Relaxed point defects in ReTe2 (P-1)

Each is one defect in a periodic cell, named by the atoms that it adds and removes. Nearby atoms may have rearranged, and its site needn't be the most stable one. Unless it was free, the lattice is the bulk crystal's, which may come from another functional.

One Re vacancy (Re15Te32, charge +1), relaxed in r2SCAN+rVV10:
47
Lattice="1.7903 -7.8823 -7.2727 -8.8252 -1.6177 -7.0136 8.7445 4.6636 -7.0186" pbc="T T T"
Te 0.9 -5.902 -16.335
Te -2.662 -5.669 -15.878
Te 0.809 0.651 -15.884
Te -0.827 -2.781 -15.662
Te 6.198 -2.78 -15.748
Te 2.523 -2.579 -15.473
Re -0.55 -5.202 -14.263
Re 2.369 -5.096 -14.273
Re -2.451 -1.354 -14.1
Re 4.611 -1.349 -14.139
Re 2.895 1.044 -14.123
Re 0.586 -1.16 -14.044
Te -2.605 -3.884 -12.899
Te 4.466 -3.886 -12.945
Te 7.822 -3.647 -12.797
Te 0.877 2.447 -12.814
Te 0.806 -3.63 -12.655
Te -0.961 -7.059 -12.546
Te -4.36 -6.858 -12.394
Te 2.654 -0.803 -12.325
Te 6.09 -0.552 -12.089
Te -1.005 -0.499 -12.046
Te 2.687 -4.296 -9.334
Te -4.362 -4.343 -9.168
Te 6.192 1.927 -9.138
Te -0.968 -4.052 -8.993
Te 2.524 2.248 -8.834
Te 0.785 -7.263 -8.583
Te 0.904 -1.142 -8.613
Te -2.754 -1.097 -8.478
Te -5.973 -1.137 -8.418
Te 4.287 -0.961 -8.425
Re 2.834 -6.019 -7.335
Re 1.116 -3.62 -7.303
Re 4.107 -3.499 -7.254
Re -1.128 -5.85 -7.123
Re -2.895 -3.51 -7.117
Re 4.62 2.628 -7.13
Re 7.637 2.784 -7.088
Re -0.772 0.268 -7.033
Re 2.317 0.432 -6.996
Te -0.816 -2.25 -5.828
Te 2.53 -2.052 -5.657
Te 0.992 -5.405 -5.428
Te -4.406 -2.18 -5.408
Te 4.406 0.817 -5.281
Te 0.726 1.077 -4.982

One Re vacancy (Re15Te32, charge -1), loosely relaxed in r2SCAN+rVV10:
47
Lattice="1.7903 -7.8823 -7.2727 -8.8252 -1.6177 -7.0136 8.7445 4.6636 -7.0186" pbc="T T T"
Te 0.895 -5.921 -16.346
Te -2.671 -5.693 -15.883
Te 0.818 0.685 -15.874
Te 6.198 -2.795 -15.752
Te -0.835 -2.779 -15.684
Te 2.528 -2.576 -15.5
Re -0.549 -5.195 -14.282
Re 2.364 -5.096 -14.287
Re -2.448 -1.353 -14.096
Re 4.615 -1.352 -14.137
Re 0.577 -1.172 -14.07
Re 2.895 1.071 -14.108
Te -2.596 -3.882 -12.885
Te 4.466 -3.885 -12.939
Te 7.824 -3.658 -12.788
Te 0.886 2.448 -12.763
Te 0.809 -3.611 -12.67
Te -0.995 -7.045 -12.566
Te -4.306 -6.822 -12.388
Te 2.651 -0.812 -12.343
Te -0.987 -0.49 -12.057
Te 6.106 -0.548 -12.092
Te 2.676 -4.316 -9.314
Te -4.367 -4.337 -9.148
Te 6.19 1.913 -9.137
Te -0.97 -4.054 -8.963
Te 2.519 2.253 -8.833
Te 0.797 -7.259 -8.599
Te 0.904 -1.152 -8.614
Te -6.019 -1.135 -8.492
Te -2.775 -1.098 -8.488
Te 4.284 -0.957 -8.453
Re 2.867 -6.021 -7.301
Re 1.114 -3.622 -7.279
Re 4.106 -3.484 -7.259
Re -1.127 -5.875 -7.121
Re -2.903 -3.506 -7.095
Re 4.617 2.628 -7.13
Re 7.637 2.788 -7.096
Re -0.766 0.256 -7.046
Re 2.321 0.424 -6.996
Te -0.821 -2.242 -5.808
Te 2.533 -2.047 -5.641
Te 0.998 -5.431 -5.426
Te -4.406 -2.181 -5.348
Te 4.41 0.808 -5.288
Te 0.711 1.084 -4.997

One Re vacancy (Re15Te32, charge -3), relaxed in r2SCAN+rVV10:
47
Lattice="1.7903 -7.8823 -7.2727 -8.8252 -1.6177 -7.0136 8.7445 4.6636 -7.0186" pbc="T T T"
Te 0.922 -5.939 -16.373
Te -2.652 -5.813 -15.863
Te 0.822 0.68 -15.855
Te 6.183 -2.788 -15.755
Te -0.832 -2.794 -15.679
Te 2.514 -2.563 -15.489
Re -0.544 -5.191 -14.341
Re 2.366 -5.089 -14.3
Re -2.443 -1.359 -14.101
Re 4.6 -1.343 -14.129
Re 0.566 -1.178 -14.053
Re 2.892 1.073 -14.101
Te -2.588 -3.911 -12.914
Te 4.463 -3.881 -12.939
Te 7.822 -3.65 -12.783
Te 0.801 -3.637 -12.66
Te 0.89 2.44 -12.749
Te -0.885 -7.01 -12.508
Te -4.423 -6.834 -12.331
Te 2.643 -0.808 -12.331
Te 6.1 -0.519 -12.092
Te -1.001 -0.494 -12.045
Te 2.682 -4.343 -9.299
Te -4.371 -4.326 -9.143
Te 6.193 1.912 -9.139
Te -0.973 -4.036 -8.965
Te 2.531 2.269 -8.844
Te 0.785 -7.265 -8.59
Te 0.92 -1.159 -8.624
Te -6.062 -1.143 -8.502
Te -2.778 -1.057 -8.486
Te 4.299 -0.974 -8.466
Re 2.841 -6.035 -7.269
Re 1.119 -3.622 -7.276
Re 4.103 -3.459 -7.273
Re -1.156 -5.868 -7.132
Re -2.908 -3.487 -7.099
Re -0.724 0.261 -7.057
Re 4.621 2.632 -7.129
Re 7.636 2.784 -7.088
Re 2.345 0.428 -7.021
Te -0.815 -2.231 -5.819
Te 2.55 -2.065 -5.643
Te 0.98 -5.438 -5.425
Te -4.406 -2.089 -5.377
Te 4.409 0.786 -5.306
Te 0.74 1.089 -5.017

One Re vacancy (Re15Te32, charge -5), relaxed in r2SCAN+rVV10:
47
Lattice="1.7903 -7.8823 -7.2727 -8.8252 -1.6177 -7.0136 8.7445 4.6636 -7.0186" pbc="T T T"
Te 0.911 -5.947 -16.374
Te -2.668 -5.706 -15.942
Te 0.811 0.678 -15.877
Te 6.181 -2.796 -15.754
Te -0.851 -2.807 -15.696
Te 2.509 -2.571 -15.481
Re -5.968 -7.659 -14.289
Re -0.511 -5.151 -14.332
Re 2.346 -5.094 -14.285
Re -2.445 -1.354 -14.107
Re 4.601 -1.359 -14.123
Re 0.562 -1.175 -14.058
Re 2.888 1.049 -14.134
Te -2.587 -3.895 -12.924
Te 4.458 -3.893 -12.931
Te 7.823 -3.651 -12.775
Te 0.905 2.434 -12.771
Te 0.804 -3.617 -12.657
Te -0.898 -6.971 -12.493
Te -4.385 -6.827 -12.351
Te 2.642 -0.801 -12.331
Te 6.089 -0.508 -12.074
Te -1 -0.494 -12.044
Te 2.682 -4.332 -9.292
Te -4.36 -4.359 -9.161
Te 6.195 1.923 -9.148
Te -0.973 -4.062 -8.967
Te 2.532 2.276 -8.864
Te 0.788 -7.262 -8.585
Te 0.917 -1.163 -8.616
Te -6.015 -1.135 -8.49
Te -2.77 -1.086 -8.478
Te 4.29 -0.964 -8.459
Re 1.134 -3.621 -7.257
Re 4.075 -3.429 -7.26
Re -1.161 -5.889 -7.106
Re -2.901 -3.524 -7.111
Re -0.721 0.251 -7.051
Re 4.626 2.635 -7.129
Re 7.633 2.788 -7.088
Re 2.335 0.437 -7.014
Te -0.82 -2.24 -5.821
Te 2.548 -2.052 -5.624
Te 1.005 -5.454 -5.413
Te -4.42 -2.152 -5.35
Te 4.403 0.783 -5.306
Te 0.714 1.083 -5

One Re vacancy (Re15Te32, charge -7), loosely relaxed in r2SCAN+rVV10:
47
Lattice="1.7903 -7.8823 -7.2727 -8.8252 -1.6177 -7.0136 8.7445 4.6636 -7.0186" pbc="T T T"
Te 0.904 -5.915 -16.34
Te 0.78 0.571 -15.981
Te 6.271 -2.759 -15.763
Te -0.879 -2.864 -15.662
Te -2.734 -6.147 -15.568
Te 2.512 -2.581 -15.496
Re -4.514 -7.787 -14.262
Re -0.517 -5.178 -14.257
Re 2.395 -5.065 -14.292
Re 2.847 0.938 -14.296
Re 4.618 -1.352 -14.177
Re -2.427 -1.35 -14.093
Re 0.556 -1.206 -14.083
Te 0.965 2.587 -12.992
Te 4.5 -3.848 -12.937
Te -2.558 -3.876 -12.82
Te 7.89 -3.599 -12.821
Te 0.845 -3.62 -12.633
Te -0.792 -7.025 -12.406
Te 2.652 -0.749 -12.365
Te -0.945 -0.371 -12.089
Te 6.037 -0.428 -12.137
Te -4.485 -6.607 -11.883
Te -4.291 -4.384 -9.245
Te 6.138 1.857 -9.169
Te -6.065 -1.493 -9.049
Te 2.688 -4.713 -8.852
Te -0.922 -3.997 -8.933
Te 2.555 2.266 -8.854
Te 0.644 -7.34 -8.833
Te 0.965 -1.167 -8.564
Te -2.638 -1.029 -8.621
Te 4.285 -1.042 -8.382
Re -2.93 -3.442 -7.188
Re 7.632 2.825 -7.21
Re -1.119 -5.821 -7.091
Re 1.043 -3.518 -7.138
Re 4.643 2.659 -7.147
Re 4.055 -3.436 -7.024
Re -0.677 0.31 -7.017
Re 2.377 0.462 -6.973
Te -0.912 -2.174 -5.773
Te -4.602 -1.811 -5.794
Te 2.465 -1.952 -5.518
Te 0.975 -5.442 -5.329
Te 4.473 0.852 -5.292
Te 0.765 1.158 -4.979

One Re vacancy (Re15Te32, charge -2, atomic moments summing to 0.9 μB), loosely relaxed in r2SCAN+rVV10:
47
Lattice="1.7903 -7.8823 -7.2727 -8.8252 -1.6177 -7.0136 8.7445 4.6636 -7.0186" pbc="T T T"
Te 0.903 -5.927 -16.361
Te -2.659 -5.689 -15.919
Te 0.824 0.682 -15.859
Te 6.194 -2.794 -15.751
Te -0.835 -2.788 -15.678
Te 2.52 -2.569 -15.495
Re -5.95 -7.641 -14.291
Re -0.555 -5.199 -14.311
Re 2.363 -5.095 -14.296
Re -2.444 -1.353 -14.097
Re 4.609 -1.356 -14.129
Re 0.573 -1.175 -14.055
Re 2.899 1.065 -14.1
Te -2.596 -3.891 -12.901
Te 4.463 -3.89 -12.939
Te 7.826 -3.657 -12.782
Te 0.899 2.445 -12.751
Te 0.801 -3.626 -12.667
Te -0.976 -7.042 -12.57
Te -4.364 -6.799 -12.346
Te 2.649 -0.818 -12.332
Te 6.107 -0.541 -12.088
Te -0.995 -0.492 -12.047
Te 2.681 -4.331 -9.303
Te -4.37 -4.342 -9.145
Te 6.199 1.917 -9.135
Te -0.969 -4.055 -8.967
Te 2.524 2.261 -8.836
Te 0.804 -7.26 -8.587
Te 0.907 -1.158 -8.618
Te -6.022 -1.144 -8.491
Te -2.79 -1.091 -8.484
Te 4.292 -0.954 -8.466
Re 1.113 -3.626 -7.277
Re 4.089 -3.445 -7.264
Re -1.136 -5.876 -7.122
Re -2.901 -3.51 -7.099
Re -0.75 0.257 -7.057
Re 4.621 2.629 -7.128
Re 7.641 2.788 -7.087
Re 2.328 0.426 -7.008
Te -0.82 -2.239 -5.816
Te 2.527 -2.051 -5.634
Te 0.994 -5.441 -5.429
Te -4.391 -2.147 -5.369
Te 4.408 0.795 -5.297
Te 0.713 1.083 -5.01

One Re vacancy (Re15Te32, charge -4, atomic moments summing to 0.8 μB), relaxed in r2SCAN+rVV10:
47
Lattice="1.7903 -7.8823 -7.2727 -8.8252 -1.6177 -7.0136 8.7445 4.6636 -7.0186" pbc="T T T"
Te 0.916 -5.94 -16.371
Te -2.662 -5.738 -15.913
Te 0.819 0.678 -15.865
Te 6.185 -2.792 -15.755
Te -0.84 -2.795 -15.691
Te 2.512 -2.567 -15.486
Re -5.972 -7.66 -14.285
Re -0.527 -5.163 -14.337
Re 2.363 -5.091 -14.294
Re -2.444 -1.354 -14.107
Re 4.601 -1.355 -14.124
Re 0.567 -1.175 -14.055
Re 2.889 1.053 -14.118
Te -2.59 -3.898 -12.92
Te 4.463 -3.89 -12.933
Te 7.823 -3.655 -12.779
Te 0.901 2.433 -12.759
Te 0.806 -3.627 -12.658
Te -0.893 -6.974 -12.492
Te -4.402 -6.825 -12.343
Te 2.643 -0.808 -12.332
Te 6.096 -0.516 -12.083
Te -1.002 -0.496 -12.047
Te 2.679 -4.339 -9.291
Te -4.364 -4.348 -9.151
Te 6.196 1.921 -9.143
Te -0.973 -4.054 -8.965
Te 2.53 2.269 -8.854
Te 0.79 -7.264 -8.586
Te 0.914 -1.162 -8.614
Te -6.038 -1.146 -8.494
Te -2.788 -1.07 -8.468
Te 4.295 -0.969 -8.463
Re 1.122 -3.625 -7.264
Re 4.083 -3.438 -7.265
Re -1.156 -5.881 -7.118
Re -2.903 -3.512 -7.106
Re -0.728 0.26 -7.053
Re 4.622 2.633 -7.131
Re 7.636 2.785 -7.088
Re 2.34 0.433 -7.022
Te -0.821 -2.235 -5.822
Te 2.545 -2.059 -5.633
Te 0.996 -5.451 -5.42
Te -4.413 -2.121 -5.372
Te 4.406 0.781 -5.312
Te 0.728 1.083 -5.012

One Re vacancy (Re15Te32, charge -6, atomic moments summing to 0.9 μB), relaxed in r2SCAN+rVV10:
47
Lattice="1.7903 -7.8823 -7.2727 -8.8252 -1.6177 -7.0136 8.7445 4.6636 -7.0186" pbc="T T T"
Te 0.913 -5.908 -16.347
Te 0.782 0.567 -15.986
Te 6.266 -2.76 -15.756
Te -0.876 -2.856 -15.662
Te -2.737 -6.139 -15.564
Te 2.519 -2.58 -15.499
Re -4.516 -7.806 -14.292
Re -0.517 -5.175 -14.272
Re 2.397 -5.066 -14.296
Re 2.847 0.958 -14.297
Re 4.612 -1.342 -14.17
Re -2.427 -1.354 -14.086
Re 0.564 -1.198 -14.087
Te 0.966 2.575 -12.964
Te 4.499 -3.848 -12.94
Te -2.562 -3.889 -12.819
Te 7.89 -3.612 -12.816
Te 0.845 -3.622 -12.638
Te -0.793 -7.02 -12.423
Te 2.647 -0.733 -12.366
Te -0.937 -0.382 -12.096
Te 6.027 -0.424 -12.131
Te -4.529 -6.66 -11.918
Te -4.286 -4.389 -9.237
Te 6.147 1.857 -9.163
Te -6.018 -1.495 -9.078
Te 2.677 -4.724 -8.855
Te -0.91 -4.015 -8.921
Te 2.56 2.266 -8.852
Te 0.636 -7.339 -8.815
Te 0.969 -1.158 -8.563
Te -2.626 -1.044 -8.647
Te 4.286 -1.045 -8.37
Re -2.92 -3.439 -7.187
Re 7.643 2.822 -7.206
Re -1.124 -5.831 -7.079
Re 1.047 -3.521 -7.115
Re 4.648 2.657 -7.145
Re 4.036 -3.447 -7.015
Re -0.677 0.313 -7.027
Re 2.376 0.466 -6.97
Te -0.915 -2.156 -5.765
Te -4.59 -1.795 -5.812
Te 2.471 -1.941 -5.508
Te 0.931 -5.383 -5.289
Te 4.471 0.851 -5.294
Te 0.757 1.16 -4.984

One Te vacancy (Re16Te31, charge +2), relaxed in r2SCAN+rVV10:
47
Lattice="1.7903 -7.8823 -7.2727 -8.8252 -1.6177 -7.0136 8.7445 4.6636 -7.0186" pbc="T T T"
Te 0.924 -5.946 -16.357
Te -2.747 -5.683 -16.059
Te 0.782 0.627 -15.934
Te -0.836 -2.785 -15.688
Te 6.246 -2.737 -15.695
Te 2.551 -2.563 -15.481
Re -0.648 -5.258 -14.353
Re 2.373 -5.1 -14.295
Re -5.927 -7.612 -14.229
Re -2.89 -7.477 -14.184
Re 2.887 1.005 -14.224
Re -2.453 -1.336 -14.136
Re 4.634 -1.326 -14.133
Re 0.573 -1.183 -14.081
Te 4.455 -3.862 -12.983
Te -2.609 -3.864 -12.937
Te 7.841 -3.648 -12.792
Te 0.916 2.401 -12.812
Te 0.754 -3.648 -12.733
Te -0.827 -7.034 -12.469
Te 2.649 -0.781 -12.349
Te -4.461 -6.78 -12.169
Te -1.01 -0.506 -12.074
Te 6.077 -0.555 -12.043
Te -4.131 -4.3 -9.156
Te 2.543 -4.299 -9.23
Te 6.175 1.969 -9.157
Te 2.534 2.231 -8.838
Te 0.839 -1.273 -8.58
Te 0.791 -7.164 -8.5
Te -6.094 -1.177 -8.528
Te 4.279 -0.99 -8.424
Te -2.691 -1.047 -8.33
Re 0.989 -3.66 -7.195
Re 4.129 -3.514 -7.219
Re -1.112 -5.756 -7.071
Re 4.629 2.645 -7.12
Re 7.636 2.798 -7.105
Re -2.778 -3.508 -7.045
Re -0.661 0.28 -7.015
Re 2.32 0.38 -7.028
Te -0.821 -2.201 -5.768
Te -4.486 -2.071 -5.579
Te 2.525 -2.097 -5.645
Te 0.973 -5.499 -5.36
Te 4.407 0.803 -5.31
Te 0.808 1.115 -4.976

One Te vacancy (Re16Te31, charge +4), relaxed in r2SCAN+rVV10:
47
Lattice="1.7903 -7.8823 -7.2727 -8.8252 -1.6177 -7.0136 8.7445 4.6636 -7.0186" pbc="T T T"
Te 0.94 -5.973 -16.377
Te -2.723 -5.676 -16.075
Te 0.71 0.612 -15.925
Te -0.791 -2.803 -15.663
Te 2.583 -2.667 -15.577
Re -0.63 -5.271 -14.354
Re 2.374 -5.116 -14.319
Re -2.921 -7.494 -14.225
Re 2.776 1.042 -14.213
Re -2.397 -1.362 -14.112
Re 4.292 -1.207 -14.083
Re 0.673 -1.188 -14.037
Te 4.427 -3.795 -13.038
Te -2.579 -3.892 -12.928
Te 0.813 2.448 -12.753
Te 0.796 -3.673 -12.733
Te 7.89 -3.597 -12.745
Te -0.829 -7.085 -12.5
Te -4.487 -6.845 -12.234
Te 6.118 -0.693 -12.2
Te 2.576 -0.635 -12.181
Te -0.97 -0.556 -12.044
Te 2.67 -4.312 -9.284
Te -4.407 -4.337 -9.228
Te 6.108 1.964 -9.112
Te -0.883 -4.101 -8.969
Te 2.654 2.349 -8.789
Te 0.653 -7.343 -8.625
Te 0.958 -1.157 -8.614
Te -6.196 -1.166 -8.516
Te -2.737 -1.033 -8.363
Te 4.325 -0.975 -8.389
Re 2.679 -5.995 -7.225
Re -2.863 -3.63 -7.187
Re 1.164 -3.581 -7.245
Re 4.147 -3.519 -7.229
Re 7.607 2.754 -7.065
Re -0.684 -5.742 -6.964
Re -0.665 0.257 -7.043
Re 2.369 0.451 -7.018
Re 4.675 2.667 -7.005
Te -0.827 -2.252 -5.845
Te -4.485 -2.082 -5.615
Te 2.586 -2.004 -5.65
Te 4.448 0.814 -5.287
Te 1.08 -5.229 -5.153
Te 0.798 1.107 -4.993

One Te vacancy (Re16Te31, charge -2), relaxed in r2SCAN+rVV10:
47
Lattice="1.7903 -7.8823 -7.2727 -8.8252 -1.6177 -7.0136 8.7445 4.6636 -7.0186" pbc="T T T"
Te 0.959 -5.947 -16.36
Te -2.713 -5.631 -16.062
Te 0.741 0.647 -15.898
Te -0.805 -2.776 -15.697
Te 2.601 -2.612 -15.522
Re -0.62 -5.251 -14.351
Re 2.387 -5.105 -14.294
Re -5.938 -7.626 -14.244
Re -2.905 -7.468 -14.235
Re 2.833 1.026 -14.204
Re -2.416 -1.357 -14.114
Re 4.585 -1.383 -14.134
Re 0.6 -1.191 -14.067
Te 4.489 -3.859 -12.967
Te -2.57 -3.875 -12.906
Te 7.772 -3.587 -12.805
Te 0.872 2.422 -12.765
Te 0.792 -3.655 -12.727
Te -0.829 -7.08 -12.513
Te 2.678 -0.803 -12.357
Te -4.457 -6.783 -12.215
Te -0.98 -0.513 -12.057
Te 6.011 -0.473 -12.063
Te 2.699 -4.349 -9.281
Te -4.317 -4.427 -9.18
Te 6.134 2.019 -9.101
Te -0.963 -4.115 -8.949
Te 2.64 2.347 -8.762
Te 0.943 -1.179 -8.629
Te 0.676 -7.218 -8.521
Te -6.125 -1.197 -8.549
Te -2.747 -0.995 -8.381
Te 4.294 -0.956 -8.433
Re 1.169 -3.609 -7.263
Re 4.159 -3.481 -7.232
Re -2.906 -3.503 -7.132
Re 7.605 2.796 -7.065
Re -1.112 -5.779 -6.999
Re -0.659 0.263 -7.042
Re 2.342 0.416 -6.996
Re 4.65 2.588 -7.001
Te -0.808 -2.244 -5.812
Te -4.5 -2.039 -5.577
Te 2.554 -2.043 -5.638
Te 0.955 -5.394 -5.393
Te 4.431 0.743 -5.274
Te 0.783 1.105 -4.976

One Te vacancy (Re16Te31, charge +3, atomic moments summing to 1 μB), relaxed in r2SCAN+rVV10:
47
Lattice="1.7903 -7.8823 -7.2727 -8.8252 -1.6177 -7.0136 8.7445 4.6636 -7.0186" pbc="T T T"
Te 0.945 -5.961 -16.373
Te -2.739 -5.671 -16.073
Te 0.715 0.604 -15.936
Te -0.831 -2.799 -15.681
Te 2.544 -2.61 -15.495
Re -0.645 -5.278 -14.365
Re 2.373 -5.111 -14.309
Re -2.935 -7.492 -14.229
Re 2.81 1.011 -14.245
Re -2.424 -1.354 -14.114
Re 4.469 -1.303 -14.11
Re 0.579 -1.189 -14.062
Te 4.455 -3.831 -13.023
Te -2.59 -3.892 -12.937
Te 0.836 2.421 -12.777
Te 0.764 -3.671 -12.746
Te 7.889 -3.586 -12.741
Te -0.846 -7.086 -12.508
Te 2.614 -0.736 -12.31
Te -4.492 -6.84 -12.235
Te 6.137 -0.637 -12.154
Te -0.991 -0.534 -12.041
Te 2.657 -4.311 -9.277
Te -4.322 -4.389 -9.209
Te 6.099 1.973 -9.116
Te -0.875 -4.081 -8.941
Te 2.64 2.365 -8.778
Te 0.636 -7.329 -8.624
Te 0.951 -1.153 -8.606
Te -6.186 -1.18 -8.525
Te -2.745 -1.02 -8.356
Te 4.308 -0.968 -8.404
Re 2.696 -6.005 -7.231
Re -2.838 -3.584 -7.154
Re 1.17 -3.578 -7.225
Re 4.134 -3.513 -7.229
Re 7.595 2.766 -7.074
Re -0.671 0.268 -7.038
Re 2.36 0.457 -7.016
Re 4.677 2.67 -7.002
Re -0.708 -5.729 -6.944
Te -0.81 -2.23 -5.829
Te -4.499 -2.091 -5.623
Te 2.592 -1.997 -5.637
Te 4.437 0.816 -5.285
Te 1.089 -5.243 -5.153
Te 0.79 1.111 -4.988

One Te vacancy (Re16Te31, charge -1, atomic moments summing to 1 μB), loosely relaxed in r2SCAN+rVV10:
47
Lattice="1.7903 -7.8823 -7.2727 -8.8252 -1.6177 -7.0136 8.7445 4.6636 -7.0186" pbc="T T T"
Te 0.959 -5.938 -16.353
Te -2.715 -5.63 -16.062
Te 0.744 0.631 -15.899
Te -0.806 -2.779 -15.692
Te 2.592 -2.595 -15.506
Re -0.625 -5.25 -14.347
Re 2.389 -5.097 -14.29
Re -5.967 -7.63 -14.247
Re -2.917 -7.467 -14.238
Re 2.832 1.03 -14.202
Re -2.417 -1.36 -14.111
Re 4.587 -1.341 -14.104
Re 0.6 -1.192 -14.058
Te 4.495 -3.846 -12.97
Te -2.58 -3.879 -12.906
Te 7.807 -3.614 -12.764
Te 0.878 2.418 -12.755
Te 0.787 -3.657 -12.72
Te -0.839 -7.076 -12.514
Te 2.661 -0.774 -12.33
Te -4.471 -6.789 -12.219
Te 6.056 -0.47 -12.073
Te -0.979 -0.525 -12.047
Te 2.68 -4.343 -9.281
Te -4.317 -4.416 -9.18
Te 6.135 2.013 -9.099
Te -0.959 -4.106 -8.96
Te 2.635 2.357 -8.764
Te 0.701 -7.269 -8.577
Te -6.132 -1.194 -8.553
Te 0.938 -1.175 -8.623
Te -2.75 -0.987 -8.384
Te 4.3 -0.958 -8.44
Re 1.151 -3.62 -7.255
Re 4.148 -3.487 -7.238
Re -1.112 -5.846 -7.061
Re -2.893 -3.499 -7.139
Re 7.615 2.785 -7.056
Re -0.661 0.268 -7.038
Re 2.35 0.425 -7.004
Re 4.663 2.611 -7.003
Te -0.805 -2.24 -5.815
Te -4.498 -2.036 -5.582
Te 2.553 -2.04 -5.645
Te 0.949 -5.407 -5.381
Te 4.437 0.753 -5.276
Te 0.79 1.105 -4.981

One Te vacancy (Re16Te31, charge -3, atomic moments summing to 0.9 μB), relaxed in r2SCAN+rVV10:
47
Lattice="1.7903 -7.8823 -7.2727 -8.8252 -1.6177 -7.0136 8.7445 4.6636 -7.0186" pbc="T T T"
Te 0.962 -5.935 -16.356
Te -2.707 -5.628 -16.062
Te 0.742 0.643 -15.9
Te -0.797 -2.783 -15.709
Te 2.601 -2.597 -15.518
Re -5.94 -7.625 -14.257
Re -0.619 -5.249 -14.346
Re 2.383 -5.099 -14.293
Re -2.911 -7.468 -14.24
Re 2.818 1.038 -14.191
Re -2.399 -1.385 -14.1
Re 4.587 -1.34 -14.109
Re 0.602 -1.199 -14.069
Te 4.511 -3.856 -13.008
Te -2.566 -3.89 -12.899
Te 7.739 -3.605 -12.86
Te 0.862 2.429 -12.763
Te 0.791 -3.654 -12.72
Te -0.829 -7.085 -12.506
Te 2.661 -0.779 -12.334
Te -4.464 -6.793 -12.217
Te -0.968 -0.51 -12.051
Te 6.032 -0.459 -12.062
Te 2.709 -4.339 -9.288
Te -4.319 -4.418 -9.171
Te 6.145 1.99 -9.1
Te -0.966 -4.095 -8.956
Te 2.64 2.335 -8.761
Te -6.121 -1.198 -8.557
Te 0.944 -1.168 -8.624
Te 0.674 -7.229 -8.534
Te -2.744 -0.985 -8.381
Te 4.293 -0.955 -8.421
Re 1.172 -3.604 -7.274
Re 4.162 -3.484 -7.23
Re -2.907 -3.48 -7.128
Re 7.618 2.783 -7.072
Re -1.129 -5.784 -7.027
Re -0.661 0.271 -7.036
Re 2.339 0.404 -6.957
Re 4.651 2.521 -7.017
Te -0.802 -2.236 -5.81
Te -4.504 -2.025 -5.567
Te 2.556 -2.047 -5.632
Te 0.939 -5.404 -5.42
Te 4.445 0.713 -5.251
Te 0.765 1.129 -4.959

One interstitial Re atom (Re17Te32, charge +1), relaxed in r2SCAN+rVV10:
49
Lattice="1.7903 -7.8823 -7.2727 -8.8252 -1.6177 -7.0136 8.7445 4.6636 -7.0186" pbc="T T T"
Re 2.606 -4.024 -17.778
Te 0.838 -5.931 -16.55
Te -2.792 -5.688 -16.001
Te 0.786 0.688 -15.885
Te -0.859 -2.8 -15.738
Te 6.274 -2.737 -15.748
Te 2.546 -2.577 -15.519
Re -0.629 -5.255 -14.404
Re 2.355 -5.095 -14.413
Re -2.451 -1.36 -14.16
Re 4.628 -1.334 -14.166
Re -5.891 -7.63 -14.098
Re -2.904 -7.47 -14.111
Re 0.551 -1.203 -14.121
Re 2.872 1.023 -14.144
Te 4.446 -3.882 -13.026
Te -2.557 -3.869 -12.9
Te 0.784 -3.674 -12.787
Te 7.761 -3.705 -12.774
Te 0.879 2.397 -12.748
Te -0.742 -7.037 -12.514
Te 2.635 -0.866 -12.377
Te 9.707 -0.853 -12.229
Te -1.007 -0.566 -12.086
Te 6.023 -0.512 -12.06
Te -4.369 -6.799 -11.959
Te -4.312 -4.278 -9.159
Te 6.222 1.95 -9.188
Te 2.677 -4.373 -9.135
Te 2.531 2.3 -9.015
Te -0.895 -4.062 -8.852
Te 0.926 -1.265 -8.639
Te 0.846 -7.225 -8.475
Te -6.109 -1.167 -8.455
Te 4.296 -1.018 -8.452
Te -2.764 -0.969 -8.344
Re 4.61 2.655 -7.224
Re 1.158 -3.659 -7.098
Re -2.87 -3.483 -7.085
Re 4.134 -3.502 -7.103
Re -0.632 0.277 -7.124
Re 2.342 0.435 -7.133
Re 7.618 2.772 -7.081
Re -1.109 -5.879 -7.008
Te -0.794 -2.206 -5.776
Te 2.575 -1.959 -5.592
Te -4.463 -2.045 -5.507
Te 4.399 0.834 -5.381
Te 0.826 1.147 -5.094

One interstitial Re atom (Re17Te32, charge +3), loosely relaxed in r2SCAN+rVV10:
49
Lattice="1.7903 -7.8823 -7.2727 -8.8252 -1.6177 -7.0136 8.7445 4.6636 -7.0186" pbc="T T T"
Te 0.846 -5.979 -16.288
Te 0.726 0.611 -15.993
Te -2.739 -5.699 -15.894
Te -0.875 -2.851 -15.671
Te 6.201 -2.739 -15.649
Te 2.491 -2.58 -15.525
Re 2.372 -5.085 -14.322
Re 2.787 0.972 -14.258
Re -0.637 -5.278 -14.207
Re 4.558 -1.334 -14.186
Re -5.916 -7.631 -14.145
Re -2.933 -7.504 -14.052
Re -4.677 -5.124 -14.075
Re 0.529 -1.188 -14.124
Te 4.458 -3.858 -12.982
Te -2.592 -3.835 -12.864
Te 7.804 -3.663 -12.821
Te 0.844 2.36 -12.817
Te 0.803 -3.635 -12.715
Te 2.596 -0.814 -12.385
Te -0.832 -7.108 -12.305
Te -1.048 -0.491 -12.124
Te 6.023 -0.529 -12.119
Te -4.562 -6.874 -11.944
Re -2.699 -8.556 -10.937
Te 6.176 2.011 -9.307
Te -4.338 -4.328 -9.239
Te 2.756 -4.328 -9.176
Te -0.898 -4.021 -8.969
Te 2.531 2.294 -8.958
Te 0.891 -1.182 -8.59
Te 0.841 -7.203 -8.535
Te -6.121 -1.168 -8.484
Te 4.277 -1.027 -8.41
Te -2.772 -0.973 -8.297
Re 1.148 -3.645 -7.198
Re -2.867 -3.526 -7.174
Re 6.345 0.28 -7.173
Re 4.613 2.648 -7.208
Re 7.588 2.791 -7.169
Re -1.112 -5.824 -7.11
Re 2.336 0.449 -7.062
Re -0.684 0.241 -6.964
Te -0.818 -2.27 -5.799
Te -4.518 -2.164 -5.709
Te 2.532 -1.983 -5.627
Te 4.414 0.868 -5.355
Te 0.919 -5.461 -5.347
Te 0.839 1.139 -4.992
